Relaxed structures: amorphous SiO2/HfO2 with an oxide layer of 75% W and 25% Ti

Each slab has the added oxide between SiO2 below and HfO2 above. Learned potentials melted, quenched and relaxed it. DFT then relaxed only its middle, for up to 12 steps.

A slab (Hf24O118Si24Ti2W6), relaxed in r2SCAN:
174
Lattice="10.5 0 0 0 10.5 0 0 0 30" pbc="T T F"
O 4.05 3.231 5.139
O 6.595 4.036 5.212
O 1.349 4.02 5.392
O 7.47 6.649 5.402
O 6.12 1.372 5.549
O 3.249 5.728 5.622
O 5.039 7.69 5.557
Si 5.555 2.891 5.724
O 9.084 4.483 5.811
O 6.96 9.418 5.759
Si 2.902 4.169 5.872
Si 7.578 5.099 5.976
Si 6.583 7.89 6.039
O 8.576 0.774 6.231
Si 0.034 3.964 6.376
Si 3.808 7.034 6.386
Si 7.029 0.372 6.485
O 2.605 8.134 6.496
O 0.534 10.145 6.728
O 0.008 2.388 6.764
Si 9.966 0.881 7.041
O 5.448 2.96 7.33
Si 1.488 8.949 7.382
O 2.979 3.756 7.463
O 6.995 5.216 7.512
O 0.316 5.029 7.568
O 6.71 7.757 7.663
O 4.504 6.445 7.76
O 0.514 7.755 7.938
O 6.599 0.377 8.109
Si 6.077 6.374 8.23
Si 4.164 3.02 8.287
O 2.411 9.719 8.467
O 9.461 0.794 8.57
Si 0.559 6.25 8.579
O 3.743 1.508 8.696
O 1.311 1.62 9.21
O 2.047 6.115 9.233
Si 2.577 0.608 9.309
O 4.673 3.858 9.612
Si 6.505 0.324 9.698
Si 10.344 1.289 9.809
O 10.001 6.169 9.846
O 6.109 6.332 9.85
O 6.052 1.788 10.046
O 9.707 2.642 10.394
O 5.388 9.821 10.382
O 7.882 0.098 10.556
O 1.649 8.268 10.638
Si 5.762 3.21 10.659
Si 2.264 6.77 10.703
O 0.086 0.019 10.792
O 7.255 3.86 10.791
O 2.651 0.143 10.892
O 3.806 6.835 11.1
Si 5.4 6.579 11.298
Si 1.389 9.696 11.333
Si 8.654 3.324 11.427
Si 10.173 6.021 11.481
O 1.297 5.934 11.728
O 9.398 4.671 11.988
O 6.052 7.912 11.978
Si 5.531 9.439 11.969
O 5.029 2.912 12.065
Si 7.954 0.453 12.159
O 9.652 7.377 12.257
O 8.29 2.037 12.409
O 5.551 5.394 12.373
O 6.469 0.042 12.691
O 0.965 9.318 12.853
O 8.93 9.921 12.892
O 4.223 9.408 12.999
Si 9.967 8.717 13.128
Ti 4.732 4.056 13.418
O 3.287 5.237 13.843
O 3.457 2.725 14.093
O 2.582 7.801 14.546
O 0.496 5.998 14.588
O 1.096 1.586 14.71
O 9.814 8.41 14.728
W 3.993 9.013 14.793
O 5.879 3.705 14.876
W 2.132 5.966 15.05
W 2.392 2.356 15.502
O 5.557 9.712 15.512
O 4.763 7.41 15.622
O 3.14 10.364 15.596
O 1.924 4.073 15.791
O 9.446 0.36 16.222
W 9.571 9.175 16.389
O 4.223 2.186 16.494
W 5.816 3.567 16.693
O 2.478 6.435 16.792
Hf 4.904 0.357 17.069
O 6.546 1.735 17.137
O 7.257 4.559 17.068
O 4.632 4.87 17.08
O 8.044 8.588 17.124
Ti 4.36 6.942 17.325
O 1.795 1.681 17.361
O 0.518 8.782 17.386
O 3.761 8.704 17.731
O 5.895 6.899 18.598
O 3.713 0.67 18.749
O 6.067 10.231 18.719
O 5.926 3.343 18.869
O 0.798 6.604 18.926
Hf 1.94 8.34 18.888
O 0.812 3.33 18.968
O 8.467 3.276 19.013
O 8.651 10.362 19.034
W 1.991 1.691 19.147
O 3.215 3.272 19.077
O 3.324 6.615 19.074
O 8.442 6.755 19.051
Hf 7.304 1.552 19.176
Hf 7.286 5.036 19.162
Hf 7.394 8.572 19.151
O 1.379 10.379 19.241
Hf 1.961 4.998 19.412
Hf 4.64 10.32 20.41
Hf 4.665 3.299 20.481
Hf 9.852 3.306 20.482
Hf 9.91 6.772 20.458
Hf 4.734 6.883 20.49
O 0.55 8.488 20.515
Hf 10.058 10.289 20.49
O 5.851 1.523 20.626
O 0.605 1.621 20.593
O 5.818 5.139 20.601
O 5.875 8.575 20.606
O 3.298 8.658 20.728
O 0.549 5.024 20.843
O 3.229 1.549 20.923
O 8.581 1.57 20.929
O 8.515 5.014 20.896
O 8.567 8.571 20.886
O 3.292 5.004 20.971
O 4.434 3.31 22.58
O 9.683 3.312 22.575
O 4.431 6.809 22.574
O 9.681 6.81 22.569
O 4.436 10.314 22.58
O 9.685 10.315 22.573
O 1.903 3.311 22.774
O 7.152 3.309 22.773
O 1.9 6.811 22.763
O 7.151 6.81 22.763
O 1.906 10.313 22.774
O 7.153 10.31 22.77
Hf 8.267 8.56 23.05
Hf 3.02 1.563 23.064
Hf 8.269 1.56 23.057
Hf 3.017 5.063 23.058
Hf 8.267 5.061 23.052
Hf 3.017 8.56 23.055
Hf 0.428 3.311 24.163
Hf 5.681 3.309 24.166
Hf 0.428 6.811 24.155
Hf 5.68 6.808 24.158
Hf 0.431 10.31 24.161
Hf 5.682 10.308 24.165
O 4.383 1.563 24.544
O 9.631 1.563 24.535
O 4.381 5.064 24.535
O 9.63 5.066 24.531
O 4.383 8.559 24.53
O 9.632 8.562 24.525
O 1.574 1.562 24.588
O 6.826 1.558 24.584
O 1.573 5.064 24.582
O 6.825 5.061 24.58
O 1.575 8.558 24.58
O 6.827 8.556 24.58

A slab (Hf24O118Si24Ti2W6), relaxed in r2SCAN:
174
Lattice="10.5 0 0 0 10.5 0 0 0 30" pbc="T T F"
O 5.556 5.339 5.122
O 2.915 6.08 5.149
O 4.749 7.971 5.242
O 3.831 10.454 5.161
O 6.627 9.704 5.265
O 1.243 9.675 5.396
Si 4.431 6.442 5.627
O 7.293 3.114 5.674
O 9.223 9.119 5.664
Si 5.069 9.499 5.701
O 1.045 4.351 5.782
O 0.517 7.113 5.781
Si 2.395 0.167 5.959
O 1.891 1.73 6.014
Si 1.555 5.878 6.038
O 9.864 2.401 6.085
Si 6.113 4.17 6.12
Si 0.204 8.68 6.172
Si 7.862 9.688 6.342
Si 0.844 2.901 6.519
O 4.822 3.277 6.593
Si 8.362 2.306 6.651
O 8.015 0.734 6.83
O 4.457 6.346 7.241
O 5.171 9.845 7.3
O 2.683 10.059 7.446
O 6.718 4.893 7.459
O 1.917 5.953 7.619
O 7.599 8.615 7.557
O 0.293 8.938 7.779
O 8.348 3.036 8.122
O 0.941 3.118 8.132
Si 4.509 2.993 8.172
Si 3.371 5.82 8.304
Si 4.021 10.445 8.282
O 3.85 1.557 8.371
Si 7.117 3.914 8.703
O 3.652 4.265 8.722
O 5.897 2.893 8.987
Si 7.623 8.293 9.117
Si 10.497 8.554 9.317
O 9.104 7.724 9.438
O 3.54 6.815 9.543
O 6.576 7.224 9.729
Si 0.861 3.156 9.759
O 4.311 9.898 9.753
O 1.044 7.489 9.936
O 7.446 9.67 9.928
O 7.29 4.747 10.055
O 10.412 9.964 10.108
O 10.122 2.188 10.22
O 0.717 4.728 10.243
O 2.151 2.463 10.5
Si 6.589 5.998 10.809
Si 0.925 6.199 10.934
Si 10.093 0.773 11.038
Si 3.754 6.834 11.144
O 5.066 5.885 11.371
Si 4.447 9.867 11.373
Si 7.559 9.877 11.534
O 8.621 0.596 11.722
O 2.368 6.177 11.742
O 3.983 8.337 11.734
O 3.478 0.556 11.937
Si 2.239 1.635 11.921
O 10.177 6.578 11.893
O 5.981 10.096 11.942
O 0.825 0.839 12.1
O 7.527 6.196 12.097
O 8.304 8.614 12.285
Si 8.778 7.079 12.55
O 2.354 2.748 13.093
O 7.414 2.838 13.49
O 4.666 3.738 13.778
O 9.067 6.731 14.128
Ti 2.823 4.108 14.219
O 1.061 5.041 14.307
W 6.022 2.765 14.483
O 3.646 5.918 14.652
O 5.546 1.068 14.942
O 0.975 7.867 14.856
W 0.137 6.396 15.078
O 2.751 3.359 15.837
O 5.629 7.528 15.752
O 6.387 3.173 16.196
W 3.492 6.769 16.239
O 3.063 8.54 16.39
O 7.985 8.889 16.372
O 1.978 6.056 16.679
O 9.942 6.243 16.72
O 2.108 0.811 16.764
O 7.936 0.863 16.801
Hf 5.92 1.217 17.004
O 0.021 9.957 17.046
W 6.627 7.99 17.112
O 0.391 3.024 17.287
W 2.091 2.5 17.399
O 5.602 9.715 17.46
O 7.487 6.488 17.605
Ti 1.887 9.432 17.569
O 4.504 6.353 17.688
W 8.931 10.17 17.732
O 4.256 1.909 17.829
Hf 9.279 5.848 18.616
O 2.799 3.666 18.715
O 1.198 8.123 18.737
O 2.938 9.992 18.837
O 8.388 4.138 18.866
O 8.528 8.803 18.862
O 9.102 0.904 19.12
O 1.264 1.604 19.089
O 6.147 8.036 19.143
O 6.312 1.141 19.166
Hf 10.036 2.796 19.424
O 0.309 4.705 19.383
O 5.665 4.536 19.508
Hf 4.871 9.846 19.483
Hf 4.612 2.747 19.722
Hf 4.868 6.449 19.718
O 3.054 6.015 20.234
O 8.485 6.373 20.373
O 3.939 8.261 20.381
O 4.058 0.878 20.515
Hf 1.924 7.966 20.632
Hf 7.308 4.456 20.735
Hf 1.834 4.573 20.75
Hf 7.585 1 20.845
Hf 2.113 1.112 20.84
Hf 7.605 8.233 20.825
O 8.601 2.777 20.919
O 3.212 3.072 21.097
O 0.684 2.757 21.219
O 1.225 9.815 21.218
O 6.124 9.79 21.172
O 8.635 9.839 21.217
O 6.103 2.777 21.271
O 6.131 6.347 21.295
O 0.839 6.393 21.33
O 2.012 1.079 22.921
O 7.262 1.079 22.919
O 2.013 4.579 22.923
O 7.263 4.58 22.921
O 2.016 8.074 22.926
O 7.264 8.077 22.922
O 4.736 1.087 23.115
O 9.985 1.078 23.113
O 4.734 4.589 23.117
O 9.986 4.582 23.117
O 4.736 8.084 23.116
O 9.987 8.078 23.116
Hf 0.601 2.83 23.404
Hf 5.851 2.837 23.403
Hf 0.605 6.33 23.409
Hf 5.853 6.336 23.405
Hf 0.601 9.829 23.404
Hf 5.851 9.835 23.403
Hf 3.265 1.085 24.505
Hf 8.513 1.078 24.504
Hf 3.265 4.585 24.509
Hf 8.516 4.579 24.506
Hf 3.268 8.083 24.51
Hf 8.517 8.078 24.506
O 1.969 2.835 24.879
O 4.412 2.837 24.929
O 7.219 2.833 24.877
O 9.661 2.827 24.927
O 1.974 6.33 24.884
O 4.417 6.337 24.936
O 7.224 6.331 24.879
O 9.665 6.331 24.934
O 1.97 9.835 24.879
O 4.411 9.836 24.928
O 7.218 9.833 24.878
O 9.661 9.829 24.928

A slab (Hf24O118Si24Ti2W6), relaxed in r2SCAN:
174
Lattice="10.5 0 0 0 10.5 0 0 0 30" pbc="T T F"
O 7.792 6.409 5.147
O 9.318 0.576 5.26
O 4.4 3.028 5.337
O 6.5 4.325 5.3
O 5.131 6.697 5.255
O 0.735 9.336 5.284
O 9.634 3.344 5.431
O 1.735 3.892 5.522
O 2.828 7.731 5.544
O 7.236 1.981 5.585
O 10.344 5.91 5.638
Si 6.416 5.857 5.721
Si 8.843 1.992 5.92
Si 5.953 2.95 5.902
O 9.013 8.357 5.9
Si 0.259 4.372 6.041
Si 9.833 9.723 5.997
Si 9.035 6.769 6.102
Si 2.049 9.017 6.142
Si 3.193 3.701 6.25
O 2.794 10.474 6.249
Si 3.943 6.858 6.357
O 3.531 5.275 6.731
O 3.059 2.506 7.372
O 6.294 5.914 7.351
O 9.304 1.963 7.489
O 5.747 2.725 7.491
Si 2.815 0.906 7.602
O 4.352 7.884 7.594
O 1.593 8.544 7.624
O 9.842 10.011 7.597
O 0.318 4.396 7.668
O 8.743 6.346 7.675
Si 10.226 0.905 8.324
O 1.346 0.961 8.293
O 3.918 0.04 8.487
Si 7.461 5.685 8.453
O 7.516 4.09 8.77
Si 4.255 8.964 8.829
Si 6.343 2.99 8.947
O 1.498 6.32 9.048
Si 1.605 7.936 9.113
Si 0.536 5.023 9.172
O 5.692 9.015 9.554
O 6.94 1.712 9.742
O 9.797 0.984 9.847
O 5.119 3.593 9.82
O 6.886 6.425 9.763
O 3.03 8.395 9.762
O 9.645 5.522 9.923
O 0.321 8.546 9.864
O 1.171 3.998 10.302
O 8.224 8.947 10.531
Si 6.625 9.09 10.871
Si 9.751 8.692 11.054
Si 6.52 6.313 11.341
Si 9.895 0.989 11.448
Si 6.992 1.474 11.369
Si 5.107 3.726 11.432
Si 9.375 5.808 11.513
O 6.342 0.002 11.621
O 5.342 5.302 11.764
O 6.213 7.827 11.819
O 0.5 2.04 11.943
Si 0.817 3.634 11.874
O 9.847 7.313 11.915
O 10.196 9.973 11.948
O 8.473 1.487 11.986
O 6.273 2.759 12.03
O 7.853 5.689 11.994
O 3.771 3.193 12.087
O 10.122 4.645 12.313
O 2.359 6.592 12.941
O 1.757 3.809 13.168
O 3.72 1.139 13.744
Ti 3.189 2.921 13.804
O 6.486 1.006 14.527
W 1.779 6.831 14.523
O 0.759 8.337 14.524
O 8.066 9.262 14.605
O 4.508 4.011 14.713
O 9.689 3.232 14.78
O 7.459 4.837 14.848
W 4.933 0.391 14.923
O 10.276 0.237 15.045
O 0.748 5.474 15.062
O 4.747 9.012 15.067
O 1.858 2.336 15.334
O 9.173 6.976 15.417
W 9.512 8.798 15.37
Ti 9.372 5.084 15.495
W 0.129 1.925 15.561
W 5.897 4.704 15.672
O 3.159 6.929 15.678
O 5.523 6.325 16.277
O 4.54 1.104 16.42
W 4.451 8.085 16.756
O 6.194 3.71 17.076
O 3.075 9.138 17.146
O 9.536 9.114 17.103
O 10.136 2.124 17.224
O 9.342 4.729 17.161
O 5.985 8.857 17.274
O 4.225 7.426 18.58
Hf 10.014 3.639 18.918
O 1.192 4.936 18.897
O 1.007 10.254 18.937
O 8.066 10.406 18.94
O 1.223 2.475 19.04
O 4.439 4.886 18.956
O 0.991 7.75 18.994
O 8.064 7.804 19.032
O 4.466 2.372 19.067
O 8.022 2.859 19.053
Hf 6.096 3.612 19.215
Hf 9.796 9.12 19.233
O 4.566 9.966 19.237
Hf 2.672 9.092 19.257
Hf 6.474 9.202 19.298
Hf 2.804 3.759 19.459
O 9.582 5.284 20.164
O 6.471 5.305 20.281
Hf 0.988 6.362 20.393
Hf 4.496 6.381 20.395
Hf 1.021 1.117 20.516
Hf 8.092 1.293 20.467
Hf 8.061 6.531 20.535
Hf 4.528 1.017 20.564
O 9.762 0.027 20.752
O 6.398 0.096 20.798
O 2.784 5.266 20.828
O 2.72 10.492 20.781
O 9.858 2.582 20.853
O 2.863 7.768 20.856
O 6.168 7.801 20.858
O 2.807 2.514 21.036
O 6.251 2.571 20.956
O 9.813 7.776 20.953
O 1.041 1.398 22.612
O 4.538 1.399 22.612
O 8.039 1.4 22.614
O 1.041 6.649 22.604
O 4.542 6.651 22.604
O 8.043 6.65 22.606
O 1.042 3.925 22.802
O 4.538 3.925 22.799
O 8.04 3.926 22.802
O 1.041 9.177 22.802
O 4.546 9.178 22.801
O 8.044 9.179 22.798
Hf 2.789 2.808 23.094
Hf 6.289 2.81 23.092
Hf 9.79 2.81 23.093
Hf 2.793 8.062 23.085
Hf 6.294 8.062 23.085
Hf 9.791 8.061 23.088
Hf 1.042 0.145 24.196
Hf 4.544 0.145 24.195
Hf 8.043 0.146 24.195
Hf 1.042 5.397 24.189
Hf 4.54 5.398 24.188
Hf 8.041 5.398 24.189
O 2.789 1.438 24.57
O 6.287 1.442 24.568
O 9.793 1.44 24.568
O 2.792 4.248 24.619
O 6.289 4.252 24.614
O 9.79 4.25 24.617
O 2.79 6.69 24.557
O 6.291 6.693 24.559
O 9.794 6.691 24.561
O 2.794 9.496 24.615
O 6.296 9.499 24.617
O 9.79 9.497 24.62

A slab (Hf24O118Si24Ti2W6), relaxed in r2SCAN:
174
Lattice="10.5 0 0 0 10.5 0 0 0 30" pbc="T T F"
O 3.676 7.601 5.095
O 3.082 10.198 5.228
O 5.307 5.463 5.31
O 2.122 2.226 5.391
O 2.661 4.949 5.385
O 0.123 4.007 5.586
O 5.762 9.239 5.601
Si 3.829 6.07 5.691
O 0.396 0.261 5.819
O 7.866 4.524 5.843
O 7.292 7.121 5.835
Si 4.127 9.036 5.773
O 8.884 2.026 5.944
Si 1.704 3.715 5.948
O 8.358 9.813 5.898
Si 1.979 0.696 5.967
Si 6.698 5.622 6.19
Si 9.169 3.607 6.268
Si 7.172 8.71 6.267
Si 9.377 0.523 6.396
O 3.804 6.419 7.274
O 4.008 9.13 7.39
O 2.336 0.606 7.562
O 1.901 3.538 7.55
O 6.119 5.39 7.742
O 9.402 3.874 7.854
O 7.287 8.563 7.901
O 9.405 0.626 8.023
O 8.967 6.445 8.137
Si 3.455 10.267 8.386
Si 4.685 5.792 8.465
Si 9.754 5.168 8.758
O 0.86 5.498 8.811
Si 8.414 7.812 8.812
O 4.608 0.813 8.908
Si 2.057 4.392 8.93
O 3.683 4.627 8.964
O 9.709 8.766 9.044
Si 9.604 10.348 9.414
O 4.972 6.785 9.676
O 2.823 9.498 9.65
O 0.383 0.408 10.238
O 7.728 7.435 10.209
O 9.343 4.829 10.294
O 8.336 10.47 10.435
Si 4.797 1.246 10.466
O 1.857 3.918 10.489
O 6.257 1.838 10.756
O 3.821 2.453 10.863
Si 3.236 9.394 11.219
Si 4.608 6.673 11.256
O 4.49 10.429 11.391
Si 3.176 3.801 11.451
O 4.009 5.203 11.529
O 3.578 7.866 11.576
Si 0.687 0.305 11.842
Si 8.922 4.681 11.848
Si 7.488 7.315 11.795
O 7.739 3.592 11.939
O 5.971 6.851 12.09
O 1.976 9.886 12.095
Si 8.331 10.223 12.05
Si 6.81 2.312 12.204
O 8.477 6.158 12.367
O 7.702 8.787 12.432
O 0.878 1.788 12.468
O 9.875 10.16 12.547
O 7.608 0.996 12.756
O 10.074 4.081 12.847
O 3.019 3.552 13.055
O 5.652 2.764 13.244
W 0.111 2.671 13.981
O 3.731 8.277 14.275
W 4.255 3.357 14.478
O 0.787 0.812 14.834
O 9.071 2.319 14.865
O 1.112 3.505 15.05
O 8.16 4.688 15.017
O 6.446 9.283 14.96
O 3.745 1.877 15.11
O 5.81 6.743 15.296
O 8.6 7.728 15.348
W 4.863 8.36 15.53
O 5.853 3.807 15.61
O 3.651 4.696 15.571
Ti 7.43 2.838 15.891
Si 7.771 9.046 15.882
O 8.831 10.292 15.856
W 8.504 6.017 16.126
O 6.579 1.29 16.192
W 0.049 0.26 16.366
O 4.231 9.906 16.427
Hf 5.145 5.533 16.778
O 10.027 5.642 16.799
O 0.74 9.299 17.05
O 4.253 7.402 17.127
Ti 5.107 0.803 17.214
O 0.242 1.651 17.418
O 7.219 5.882 17.386
O 7.259 8.783 17.364
O 4.248 2.288 17.553
O 7.66 3.249 17.61
O 5.049 4.963 18.745
O 5.369 10.329 18.817
O 2.22 7.193 18.972
O 9.374 7.198 18.989
O 9.357 9.713 19.036
O 2.16 4.397 19.062
O 2.297 9.705 19.122
O 2.236 1.941 19.154
O 9.158 1.901 19.18
Hf 3.9 8.37 19.219
Hf 3.87 3.185 19.327
O 9.238 4.311 19.254
O 5.788 7.599 19.315
Hf 7.697 8.322 19.287
Hf 0.585 8.42 19.275
O 5.976 2.442 19.375
Hf 0.558 3.027 19.37
W 7.735 3.033 19.513
Hf 2.236 5.787 20.539
Hf 5.643 5.93 20.537
Hf 9.311 0.419 20.616
Hf 2.311 0.528 20.602
Hf 5.721 0.649 20.633
Hf 9.357 5.839 20.573
O 0.486 1.631 20.843
O 4.027 1.722 20.833
O 7.579 6.789 20.768
O 0.542 6.945 20.823
O 3.915 6.983 20.787
O 7.603 1.68 20.936
O 7.329 4.284 20.873
O 7.462 9.636 20.905
O 0.534 4.358 21.029
O 4.029 4.439 21.041
O 0.517 9.594 21.016
O 4.093 9.653 20.997
O 2.258 0.247 22.688
O 5.758 0.25 22.682
O 9.249 0.249 22.684
O 2.26 5.499 22.692
O 5.762 5.501 22.694
O 9.251 5.5 22.696
O 2.263 2.97 22.881
O 5.759 2.973 22.886
O 9.258 2.973 22.884
O 2.261 8.22 22.884
O 5.764 8.219 22.887
O 9.26 8.219 22.884
Hf 0.511 4.086 23.173
Hf 4.011 4.086 23.174
Hf 7.509 4.09 23.177
Hf 0.51 9.334 23.169
Hf 4.013 9.334 23.168
Hf 7.511 9.335 23.168
Hf 2.26 1.497 24.271
Hf 5.759 1.495 24.271
Hf 9.257 1.499 24.27
Hf 2.262 6.749 24.276
Hf 5.763 6.748 24.28
Hf 9.26 6.75 24.28
O 0.503 0.202 24.64
O 4.012 0.199 24.641
O 7.505 0.202 24.642
O 0.512 5.452 24.647
O 4.011 5.452 24.649
O 0.511 2.643 24.693
O 4.008 2.642 24.7
O 7.509 2.644 24.7
O 7.508 5.453 24.658
O 0.511 7.895 24.698
O 4.011 7.894 24.698
O 7.513 7.897 24.702

A slab (Hf24O118Si24Ti2W6), relaxed in r2SCAN:
174
Lattice="10.5 0 0 0 10.5 0 0 0 30" pbc="T T F"
O 2.317 4.683 5.031
O 4.77 3.497 5.224
O 10.159 4.002 5.193
O 4.715 6.122 5.301
O 7.372 3.883 5.583
Si 3.841 4.795 5.623
O 1.594 2.268 5.805
Si 1.159 3.825 5.819
O 6.919 7.622 5.835
O 6.469 1.469 6.056
Si 6.066 3.047 6.107
Si 8.874 3.632 6.145
O 2.811 0.039 6.177
O 8.157 9.908 6.178
Si 5.41 7.195 6.311
O 8.982 2.022 6.438
O 4.389 8.449 6.379
O 9.612 7.793 6.592
Si 7.846 0.887 6.734
Si 8.081 8.376 6.719
Si 2.26 1.358 6.953
Si 3.17 9.232 7.07
O 3.602 4.779 7.222
O 1.856 8.238 7.237
O 1.033 4.197 7.406
O 8.996 4.578 7.467
O 5.712 3.369 7.679
Si 0.318 7.854 7.712
O 3.384 2.216 7.766
O 5.585 6.609 7.826
O 1.217 0.791 8.056
Si 4.162 3.597 8.165
O 7.768 0.681 8.319
Si 10.361 4.846 8.32
O 7.567 8.204 8.278
O 3.718 9.927 8.447
O 0.245 6.421 8.486
O 10.392 9.069 8.689
Si 6.326 7.399 9.027
Si 0.631 10.392 9.282
O 5.535 0.863 9.409
Si 7.096 1 9.741
O 10.342 4.106 9.728
O 4.366 4.161 9.684
O 5.509 8.597 9.733
Si 4.725 9.998 9.672
O 10.084 0.804 10.133
O 6.327 6.167 10.12
O 7.368 2.417 10.518
O 1.644 9.896 10.493
Si 5 5.33 10.652
O 1.404 6.104 10.794
O 7.447 10.295 10.796
O 3.807 6.407 10.915
O 4.067 10.319 11.097
Ti 0.51 4.6 11.341
O 1.857 3.375 11.642
Si 10.143 1.011 11.736
O 9.46 5.38 11.982
O 9.465 2.444 12.071
Si 7.82 2.572 12.083
O 5.326 4.743 12.122
W 2.45 6.7 12.202
W 2.552 10.204 12.187
O 1.136 1.063 12.312
O 3.103 8.427 12.35
Si 7.694 10.324 12.398
O 9.344 10.323 12.54
O 0.737 7.698 12.755
O 7.215 1.297 12.895
O 7.521 3.899 12.903
Si 8.389 5.243 13.131
O 3.397 0.947 13.164
Ti 2.357 2.606 13.206
O 1.433 5.383 13.15
O 6.994 9.131 13.195
O 7.42 6.523 13.276
O 3.729 6.202 13.489
Si 4.699 4.871 13.637
O 3.779 3.562 13.791
O 1.666 9.676 13.876
Si 7.448 7.897 14.146
O 1.14 3.042 14.44
O 9.044 8.139 14.429
W 0.376 8.438 14.402
O 9.234 5.018 14.544
O 5.616 5.111 14.949
Hf 1.188 4.896 15.11
O 1.067 7.099 15.315
O 6.577 7.742 15.481
O 0.136 9.635 15.887
Si 8.84 4.62 16.09
O 2.836 4.952 16.072
O 2.224 0.887 16.237
O 8.139 3.193 16.231
O 7.411 0.63 16.365
O 10.15 1.792 16.544
Hf 6.076 6.165 16.58
O 10.347 4.775 16.711
O 7.946 5.661 16.861
W 0.775 0.491 17.015
W 8.23 1.685 17.395
O 4.447 6.845 17.613
Hf 3.323 5.064 17.933
O 5.126 4.27 18.15
O 1.704 3.752 18.297
O 0.647 9.156 18.292
O 9.167 0.381 18.4
O 6.977 2.216 18.634
O 1.776 6.482 18.567
O 3.264 9.153 18.558
O 1.22 1.004 18.805
Hf 0.04 4.91 18.812
O 6.755 6.958 18.791
O 9.466 3.226 18.942
O 6.136 9.914 18.895
Hf 5.223 8.235 19.081
W 1.897 8.214 19.168
O 9.709 6.624 19.329
O 3.845 2.072 19.771
Hf 5.499 3.06 19.795
Hf 2.008 2.65 19.97
O 3.087 4.556 20.114
Hf 10.268 10.413 20.088
Hf 8.056 6.882 20.307
O 3.649 7.459 20.259
O 8.822 8.951 20.429
Hf 7.188 10.278 20.515
O 8.208 4.861 20.7
O 8.785 1.13 20.795
O 0.516 4.253 20.792
O 1.167 8.659 20.793
Hf 9.164 3.168 20.933
O 6.244 8.345 21.006
O 0.787 1.437 21.123
O 6.171 1.463 21.087
O 5.54 4.815 21.081
Hf 3.82 5.857 21.252
O 2.319 3.077 22.694
O 7.57 3.075 22.697
O 2.315 6.585 22.692
O 7.567 6.574 22.696
O 2.321 10.076 22.69
O 7.573 10.069 22.698
O 5.047 3.076 22.891
O 10.294 3.078 22.886
O 5.042 6.576 22.888
O 10.291 6.578 22.886
O 5.047 10.075 22.891
O 10.296 10.077 22.885
Hf 0.912 1.327 23.175
Hf 6.162 1.325 23.184
Hf 0.908 4.829 23.177
Hf 6.159 4.828 23.182
Hf 0.911 8.328 23.174
Hf 6.16 8.326 23.181
Hf 3.575 3.075 24.278
Hf 8.827 3.075 24.279
Hf 3.572 6.577 24.276
Hf 8.825 6.576 24.278
Hf 3.575 10.074 24.276
Hf 8.829 10.073 24.277
O 2.283 1.328 24.647
O 2.279 4.831 24.647
O 2.282 8.332 24.648
O 4.723 1.325 24.704
O 7.536 1.327 24.653
O 9.976 1.325 24.699
O 4.72 4.826 24.704
O 7.533 4.828 24.652
O 9.973 4.827 24.701
O 4.723 8.324 24.704
O 7.533 8.325 24.654
O 9.975 8.326 24.701
